Computed properties of BaV2C2 (P4mm)

BaV2C2 was built from CaV2C2 (P4mm; itself a randomly generated crystal) by replacing Ca by Ba.

The geometry is from PBE (VASP, 520 eV cutoff) under symmetry constraints. Single-point runs followed with r2SCAN (GPAW) and WC (ABINIT). Values from the machine-learned potential PET-OMat-S follow a separate relaxation.

Computing times, on virtual CPUs of a shared server
Method | k-points | One run
PBE (VASP) | 9×9×6 | not given
WC (ABINIT) | 9×9×6 | 8.1 min on 4 CPUs
r2SCAN (GPAW) | 9×9×6 | not given
PET-OMat-S | n/a | under 1 s on 1 CPU
One run is the wall time to compute the 5-atom cell from scratch, at fixed geometry with those k-points, plus any analysis of its bands, orbitals and charges, which differs between methods.

The density of states is a broadened average over interpolated bands, and can be 20% or more from the value at the Fermi level itself. The formation energy's elemental references include diamond-cubic C. The spins were started parallel, and another order may lie lower.

Tetragonal, P4mm (No. 99), with a = 3.816 Å, c = 6.231 Å
C 1a (0, 0, 0.164), 1b (1/2, 1/2, 0.955)
Ba 1b (1/2, 1/2, 0.511)
V 2c (0, 1/2, 0.043)

Formation energy (eV/atom): PBE gives −0.125, PET-OMat-S gives −0.121
Spin moment per atom (μB): PBE gives 0.15, r2SCAN gives 0.24, WC gives 0.02
Volume per atom (Å³): PBE gives 18.15, PET-OMat-S gives 18.37
Density of states at E_F (states/eV per atom): PBE gives 0.75, r2SCAN gives 0.61, WC gives 0.85

It has no band gap in PBE, and the states at the Fermi level are mainly V d.

At 0 K, PET-OMat-S finds it unstable against strain.